Relaxed structures from a DFT study of an adatom of Cl on free-standing monolayer 1T-PtSe2

They can include metastable forms and reference structures, such as a clean host or a free molecule. Learned potentials proposed many of the starting structures, and made any amorphous part.

A slab (ClPt25Se50, charge +1), relaxed in HSE06:
76
Lattice="18.4601 0 0 -9.23 15.9869 0 0 0 19" pbc="T T F"
Se 1.846 1.097 7.234
Se 5.529 1.08 7.211
Se 9.228 1.078 7.171
Se 12.925 1.078 7.171
Se 16.623 1.08 7.211
Se 0.012 4.286 7.212
Se 3.681 4.286 7.212
Se 7.377 4.284 7.17
Se 11.076 4.283 7.152
Se 14.775 4.284 7.17
Se -1.834 7.487 7.199
Se 1.846 7.485 7.218
Se 5.527 7.487 7.199
Se 9.226 7.486 7.17
Se 12.927 7.486 7.17
Se -3.683 10.686 7.212
Se 0.004 10.676 7.219
Se 3.689 10.676 7.219
Se 7.376 10.686 7.212
Se 11.076 10.687 7.212
Se -5.528 13.869 7.235
Se -1.849 13.863 7.213
Se 1.846 13.862 7.2
Se 5.541 13.863 7.213
Se 9.221 13.869 7.235
Pt 3.737 0.046 8.547
Pt 7.398 0.024 8.494
Pt 11.076 0.02 8.481
Pt 14.754 0.024 8.494
Pt 18.415 0.046 8.547
Pt -1.856 3.227 8.494
Pt 1.846 3.229 8.535
Pt 5.549 3.227 8.494
Pt 9.234 3.219 8.463
Pt 12.918 3.219 8.463
Pt -3.692 6.414 8.481
Pt 0 6.418 8.514
Pt 3.693 6.418 8.514
Pt 7.385 6.414 8.481
Pt 11.076 6.41 8.463
Pt -5.534 9.597 8.494
Pt -1.843 9.61 8.515
Pt 1.846 9.612 8.524
Pt 5.535 9.61 8.515
Pt 9.227 9.597 8.494
Pt -3.682 12.803 8.536
Pt 0.003 12.808 8.515
Pt 3.689 12.808 8.515
Pt 7.374 12.803 8.536
Pt 11.076 12.757 8.547
Se -7.384 14.941 9.681
Se -0.026 2.178 9.833
Se 3.719 2.178 9.833
Se 7.404 2.163 9.79
Se 11.076 2.16 9.769
Se 14.749 2.163 9.79
Se -1.861 5.347 9.796
Se 5.553 5.347 9.796
Se 9.238 5.344 9.769
Se 12.915 5.344 9.769
Se 1.846 5.357 9.827
Se -3.701 8.534 9.796
Se -0.004 8.543 9.822
Se 3.697 8.543 9.822
Se 7.393 8.534 9.796
Se 11.076 8.523 9.79
Se -5.528 11.707 9.833
Se -1.838 11.739 9.828
Se 1.846 11.748 9.823
Se 5.531 11.739 9.828
Se 9.221 11.707 9.833
Se -3.655 14.951 9.833
Se 0.006 14.955 9.796
Se 3.686 14.955 9.796
Se 7.348 14.951 9.833
Cl -7.384 14.943 11.848

A slab (ClPt25Se50, net moment 1 μB), relaxed in HSE06:
76
Lattice="18.4601 0 0 -9.23 15.9869 0 0 0 19" pbc="T T F"
Se 5.592 1.097 7.111
Se 9.235 1.064 7.127
Se 12.912 1.066 7.136
Se 7.385 4.267 7.127
Se 11.08 4.265 7.132
Se 9.225 7.451 7.136
Se 1.834 1.03 7.232
Se 16.625 1.047 7.189
Se -0.004 4.248 7.179
Se 3.673 4.25 7.162
Se 14.772 4.257 7.157
Se -1.852 7.457 7.165
Se 1.832 7.452 7.164
Se 5.523 7.456 7.151
Se 12.918 7.467 7.157
Se -0.015 10.65 7.164
Se 3.676 10.649 7.162
Se -3.707 10.662 7.179
Se 7.367 10.659 7.172
Se 11.066 10.677 7.189
Se -1.867 13.845 7.162
Se 1.835 13.845 7.151
Se 5.531 13.84 7.172
Se 9.207 13.842 7.222
Se -5.574 13.862 7.232
Pt 7.392 0.005 8.44
Pt 5.547 3.202 8.44
Pt 9.231 3.198 8.429
Pt 12.916 3.194 8.446
Pt 7.377 6.391 8.443
Pt 11.07 6.391 8.446
Pt 1.839 15.983 8.443
Pt 3.728 0.02 8.484
Pt 1.84 3.187 8.491
Pt 16.606 3.189 8.476
Pt -0.01 6.387 8.471
Pt 3.681 6.386 8.459
Pt 14.761 6.39 8.461
Pt -1.858 9.587 8.471
Pt 1.832 9.584 8.465
Pt 5.521 9.582 8.464
Pt 9.215 9.579 8.456
Pt 12.911 9.589 8.476
Pt -3.704 12.789 8.491
Pt -0.013 12.784 8.459
Pt 3.675 12.78 8.464
Pt 7.358 12.774 8.503
Pt 11.044 12.768 8.536
Pt 5.519 15.98 8.456
Pt 9.195 15.969 8.536
Se 7.394 2.137 9.739
Se 11.068 2.13 9.739
Se 9.224 5.322 9.739
Se -0.015 2.136 9.806
Se 3.72 2.146 9.772
Se 14.747 2.124 9.763
Se -1.86 5.323 9.769
Se 1.84 5.328 9.774
Se 5.537 5.323 9.751
Se 12.911 5.322 9.754
Se -3.704 8.517 9.769
Se -0.012 8.519 9.771
Se 3.679 8.514 9.764
Se 7.373 8.512 9.755
Se 11.059 8.511 9.763
Se -5.542 11.708 9.806
Se -1.85 11.719 9.774
Se 1.829 11.718 9.764
Se 5.505 11.704 9.782
Se 9.196 11.674 9.802
Se -3.666 14.938 9.772
Se -0.005 14.922 9.751
Se 3.674 14.919 9.755
Se 7.324 14.916 9.802
Se -7.447 14.885 9.85
Cl 10.008 14.304 11.889

A slab (ClPt25Se50, net moment 1 μB), relaxed in HSE06:
76
Lattice="18.4601 0 0 -9.23 15.9869 0 0 0 19" pbc="T T F"
Se 5.612 1.108 7.111
Se 9.257 1.078 7.123
Se 12.935 1.081 7.131
Se 7.408 4.28 7.124
Se 11.103 4.279 7.129
Se 5.548 7.469 7.145
Se 9.249 7.464 7.131
Se 1.859 13.859 7.145
Se 1.858 1.046 7.223
Se 16.647 1.063 7.182
Se 0.02 4.262 7.174
Se 3.697 4.264 7.157
Se 14.795 4.271 7.154
Se -1.828 7.471 7.161
Se 1.856 7.466 7.159
Se 12.943 7.48 7.154
Se -3.683 10.675 7.175
Se 0.01 10.663 7.159
Se 3.701 10.663 7.156
Se 7.392 10.672 7.165
Se 11.09 10.688 7.182
Se -5.549 13.875 7.223
Se -1.843 13.858 7.157
Se 5.555 13.855 7.165
Se 9.231 13.856 7.213
Pt 7.415 0.018 8.436
Pt 11.093 0.01 8.438
Pt 14.773 0.008 8.45
Pt 5.569 3.215 8.437
Pt 9.254 3.211 8.426
Pt 12.94 3.208 8.442
Pt 7.401 6.404 8.438
Pt 11.094 6.404 8.442
Pt 3.75 0.033 8.478
Pt -1.83 3.203 8.471
Pt 1.864 3.201 8.486
Pt -3.675 6.404 8.457
Pt 0.015 6.401 8.466
Pt 3.706 6.4 8.454
Pt -5.525 9.603 8.472
Pt -1.833 9.601 8.466
Pt 1.857 9.598 8.46
Pt 5.546 9.596 8.458
Pt 9.239 9.592 8.45
Pt -3.68 12.802 8.486
Pt 0.012 12.798 8.454
Pt 3.7 12.794 8.457
Pt 7.382 12.788 8.494
Pt 11.068 12.781 8.527
Pt 9.219 15.983 8.527
Se 11.091 2.143 9.736
Se 7.418 2.151 9.736
Se 5.561 5.338 9.746
Se 9.248 5.336 9.736
Se 7.398 8.527 9.75
Se 0.019 14.936 9.746
Se 3.699 14.932 9.749
Se 0.008 2.148 9.799
Se 14.771 2.137 9.758
Se 3.742 2.159 9.767
Se -1.835 5.337 9.765
Se 1.865 5.342 9.769
Se 12.935 5.336 9.751
Se -3.68 8.532 9.766
Se 0.013 8.534 9.765
Se 3.704 8.529 9.759
Se 11.083 8.526 9.758
Se -5.519 11.722 9.799
Se -1.825 11.733 9.769
Se 1.854 11.733 9.758
Se 5.53 11.719 9.775
Se 9.221 11.69 9.794
Se -7.421 14.9 9.836
Se 7.35 14.93 9.794
Se -3.644 14.95 9.767
Cl 10.042 14.324 11.889

A slab (ClPt25Se50, charge -1), relaxed in HSE06:
76
Lattice="18.4601 0 0 -9.23 15.9869 0 0 0 19" pbc="T T F"
Se 7.426 4.279 7.136
Se 14.727 4.279 7.136
Se 11.076 10.599 7.138
Se 1.846 1.058 7.242
Se 5.517 1.055 7.2
Se 9.226 1.06 7.169
Se 12.927 1.06 7.169
Se 16.636 1.055 7.2
Se 0.013 4.238 7.199
Se 3.679 4.238 7.199
Se 11.076 4.255 7.167
Se -1.846 7.448 7.168
Se 1.846 7.447 7.169
Se 5.539 7.448 7.168
Se 9.231 7.452 7.168
Se 12.922 7.452 7.168
Se -3.696 10.652 7.169
Se -0.001 10.65 7.16
Se 3.693 10.65 7.16
Se 7.389 10.652 7.169
Se -1.85 13.85 7.171
Se 1.846 13.848 7.161
Se 5.543 13.85 7.171
Se -5.545 13.866 7.199
Se 9.238 13.865 7.199
Pt 1.846 3.186 8.53
Pt 5.539 3.189 8.463
Pt 9.231 3.19 8.469
Pt 12.922 3.19 8.469
Pt 16.614 3.19 8.463
Pt 0.002 6.383 8.477
Pt 3.691 6.383 8.477
Pt 7.385 6.387 8.47
Pt 11.076 6.386 8.469
Pt 14.767 6.387 8.47
Pt -1.846 9.584 8.466
Pt 1.846 9.584 8.464
Pt 5.538 9.584 8.466
Pt 9.231 9.583 8.471
Pt 12.922 9.583 8.471
Pt -3.694 12.784 8.478
Pt 0 12.782 8.465
Pt 3.693 12.782 8.465
Pt 7.386 12.784 8.478
Pt 11.076 12.779 8.462
Pt -9.227 15.98 8.53
Pt -5.541 15.98 8.53
Pt -1.85 15.979 8.478
Pt 1.846 15.979 8.465
Pt 5.542 15.979 8.478
Se -0.016 2.133 9.835
Se 3.708 2.133 9.835
Se 7.383 2.129 9.769
Se 11.076 2.116 9.777
Se 14.77 2.129 9.769
Se -1.849 5.317 9.769
Se 1.846 5.335 9.796
Se 5.542 5.317 9.769
Se 9.229 5.319 9.769
Se 12.924 5.319 9.769
Se -3.685 8.522 9.778
Se 0.001 8.522 9.768
Se 3.692 8.522 9.768
Se 7.378 8.522 9.777
Se 11.076 8.519 9.771
Se -5.544 11.714 9.769
Se -1.841 11.714 9.769
Se 1.846 11.716 9.765
Se 5.534 11.714 9.769
Se 9.236 11.714 9.769
Se -7.384 14.891 9.833
Se -3.679 14.906 9.797
Se 0.004 14.911 9.769
Se 3.689 14.911 9.769
Se 7.372 14.906 9.797
Cl 1.847 1.046 11.864

A slab (ClPt25Se50, charge +1), relaxed in rev-vdW-DF2:
76
Lattice="18.5935 0 0 -9.2967 16.1024 0 0 0 19" pbc="T T F"
Se 9.295 1.068 7.135
Se 13.017 1.068 7.135
Se 7.432 4.296 7.135
Se 11.156 4.294 7.117
Se 14.881 4.296 7.135
Se 9.293 7.52 7.135
Se 13.02 7.52 7.135
Se 1.86 1.092 7.187
Se 5.579 1.074 7.167
Se 16.733 1.074 7.166
Se 0.011 4.299 7.174
Se 3.708 4.299 7.174
Se -1.848 7.522 7.165
Se 1.859 7.519 7.183
Se 5.567 7.522 7.165
Se -3.709 10.743 7.175
Se 0.004 10.734 7.184
Se 3.715 10.734 7.183
Se 7.428 10.743 7.175
Se 11.156 10.735 7.167
Se -5.563 13.947 7.189
Se -1.862 13.944 7.175
Se 1.859 13.943 7.165
Se 5.58 13.944 7.175
Se 9.282 13.947 7.189
Pt 3.765 0.027 8.523
Pt 7.451 0.005 8.48
Pt 11.156 0 8.47
Pt 14.862 0.005 8.48
Pt 18.548 0.027 8.522
Pt 1.859 3.232 8.52
Pt 5.589 3.23 8.479
Pt 9.3 3.223 8.452
Pt 13.012 3.223 8.452
Pt 16.724 3.23 8.479
Pt -3.718 6.442 8.469
Pt 0 6.444 8.503
Pt 3.719 6.444 8.503
Pt 7.437 6.442 8.469
Pt 11.156 6.437 8.451
Pt 9.294 9.648 8.48
Pt 13.018 9.648 8.48
Pt -1.857 9.66 8.503
Pt 1.859 9.662 8.512
Pt 5.576 9.66 8.503
Pt 11.156 12.83 8.525
Pt -3.709 12.877 8.522
Pt 0.003 12.881 8.503
Pt 3.716 12.881 8.503
Pt 7.428 12.877 8.521
Se -7.437 15.03 9.656
Se -0.025 2.171 9.839
Se 3.744 2.172 9.839
Se 7.456 2.159 9.8
Se 11.156 2.156 9.781
Se 14.856 2.159 9.8
Se -1.873 5.365 9.807
Se 1.859 5.375 9.838
Se 5.592 5.365 9.807
Se 9.304 5.364 9.781
Se 13.008 5.364 9.781
Se -3.728 8.578 9.807
Se -0.005 8.586 9.834
Se 3.723 8.586 9.834
Se 7.447 8.578 9.807
Se 11.156 8.567 9.8
Se -5.57 11.775 9.841
Se -1.853 11.806 9.838
Se 1.859 11.814 9.834
Se 5.572 11.806 9.838
Se 9.288 11.775 9.841
Se -3.686 15.04 9.84
Se 0.004 15.043 9.807
Se 3.715 15.043 9.807
Se 7.405 15.04 9.84
Cl -7.44 15.026 11.883

A slab (ClPt25Se50, net moment 1 μB), relaxed in rev-vdW-DF2:
76
Lattice="18.5935 0 0 -9.2967 16.1024 0 0 0 19" pbc="T T F"
Se 9.291 1.065 7.136
Se 13.02 1.065 7.136
Se 0.01 4.297 7.149
Se 3.708 4.297 7.149
Se 7.447 4.298 7.113
Se 11.156 4.285 7.114
Se 14.865 4.298 7.113
Se -1.856 7.52 7.134
Se 1.859 7.521 7.145
Se 5.574 7.52 7.134
Se 9.294 7.506 7.112
Se 13.017 7.506 7.112
Se -3.719 10.746 7.144
Se 0 10.74 7.146
Se 3.718 10.74 7.146
Se 7.437 10.746 7.144
Se 11.156 10.669 7.099
Se 1.859 13.952 7.145
Se 1.859 1.091 7.186
Se 5.566 1.067 7.156
Se 16.746 1.067 7.156
Se -5.603 13.962 7.2
Se -1.87 13.954 7.157
Se 5.588 13.954 7.157
Se 9.32 13.962 7.2
Pt 9.297 3.219 8.449
Pt 13.014 3.219 8.449
Pt -3.719 6.441 8.449
Pt 7.437 6.441 8.449
Pt 11.156 6.434 8.437
Pt 9.298 9.647 8.449
Pt 13.013 9.647 8.449
Pt -0.003 0.023 8.518
Pt 3.721 0.023 8.518
Pt 7.434 0.001 8.475
Pt 11.156 -0.001 8.464
Pt 14.877 0.001 8.475
Pt -1.865 3.229 8.452
Pt 1.859 3.236 8.502
Pt 5.583 3.229 8.452
Pt -0.001 6.448 8.469
Pt 3.719 6.448 8.469
Pt -1.861 9.665 8.466
Pt 1.859 9.666 8.472
Pt 5.579 9.665 8.466
Pt 11.156 12.834 8.493
Pt -3.724 12.882 8.493
Pt -0.002 12.884 8.474
Pt 3.72 12.884 8.474
Pt 7.442 12.882 8.493
Se -0.028 2.182 9.818
Se 3.746 2.182 9.817
Se 7.44 2.159 9.784
Se 11.156 2.15 9.781
Se 14.871 2.159 9.784
Se -1.867 5.37 9.78
Se 1.859 5.389 9.808
Se 5.585 5.37 9.78
Se 9.299 5.366 9.768
Se 13.012 5.366 9.768
Se -3.724 8.584 9.781
Se -0.004 8.593 9.794
Se 3.722 8.593 9.794
Se 7.442 8.584 9.78
Se 11.156 8.57 9.773
Se -5.578 11.775 9.804
Se -1.858 11.806 9.802
Se 1.859 11.813 9.798
Se 5.576 11.806 9.802
Se 9.296 11.775 9.804
Se -3.711 15.033 9.823
Se 0 15.034 9.795
Se 3.718 15.034 9.795
Se 7.429 15.033 9.823
Se -7.438 15.086 9.842
Cl 1.859 0.285 11.901

A slab (ClPt25Se50, charge -1), relaxed in rev-vdW-DF2:
76
Lattice="18.5935 0 0 -9.2967 16.1024 0 0 0 19" pbc="T T F"
Se 5.622 1.1 7.118
Se 12.974 1.098 7.122
Se 9.296 7.466 7.121
Se 1.848 1.058 7.185
Se 9.298 1.074 7.151
Se 16.745 1.058 7.186
Se 0 4.289 7.161
Se 3.718 4.29 7.158
Se 7.437 4.295 7.153
Se 11.157 4.294 7.153
Se 14.876 4.289 7.158
Se -1.859 7.513 7.152
Se 1.86 7.514 7.153
Se 5.581 7.517 7.159
Se 13.012 7.517 7.157
Se -3.723 10.737 7.158
Se 0.001 10.734 7.15
Se 3.723 10.737 7.161
Se 7.446 10.753 7.187
Se 11.147 10.752 7.185
Se -5.598 13.955 7.183
Se -1.863 13.957 7.155
Se 1.864 13.957 7.156
Se 5.597 13.955 7.186
Se 9.296 13.956 7.225
Pt 3.722 0.002 8.469
Pt 7.438 0.001 8.477
Pt 11.156 0.001 8.479
Pt 14.872 0.001 8.473
Pt -1.858 3.217 8.491
Pt 1.858 3.217 8.49
Pt 5.579 3.221 8.479
Pt 9.297 3.22 8.476
Pt 13.015 3.221 8.48
Pt -3.719 6.441 8.478
Pt 0 6.44 8.48
Pt 3.719 6.441 8.48
Pt 7.438 6.44 8.481
Pt 11.156 6.44 8.48
Pt -5.58 9.664 8.488
Pt -1.86 9.662 8.477
Pt 1.86 9.662 8.479
Pt 5.58 9.665 8.491
Pt 9.297 9.659 8.472
Pt -7.44 12.884 8.535
Pt -3.723 12.883 8.486
Pt 0 12.882 8.476
Pt 3.722 12.882 8.489
Pt 7.44 12.884 8.537
Pt -9.296 16.1 8.537
Se 3.725 2.141 9.801
Se 7.437 2.146 9.799
Se 11.156 2.146 9.8
Se 14.869 2.141 9.803
Se 0 2.158 9.83
Se -1.86 5.371 9.806
Se 1.859 5.371 9.806
Se 5.573 5.37 9.812
Se 9.297 5.368 9.801
Se 13.02 5.371 9.811
Se -3.716 8.587 9.804
Se -0.001 8.589 9.802
Se 3.716 8.587 9.806
Se 7.445 8.586 9.803
Se 11.149 8.586 9.802
Se -5.567 11.803 9.828
Se -1.857 11.808 9.802
Se 1.856 11.808 9.804
Se 5.568 11.803 9.831
Se -3.72 15.036 9.799
Se 0 15.023 9.809
Se 3.72 15.036 9.802
Se 9.298 11.792 9.866
Se -7.421 15.037 9.864
Se 7.423 15.038 9.866
Cl 9.312 13.959 11.882
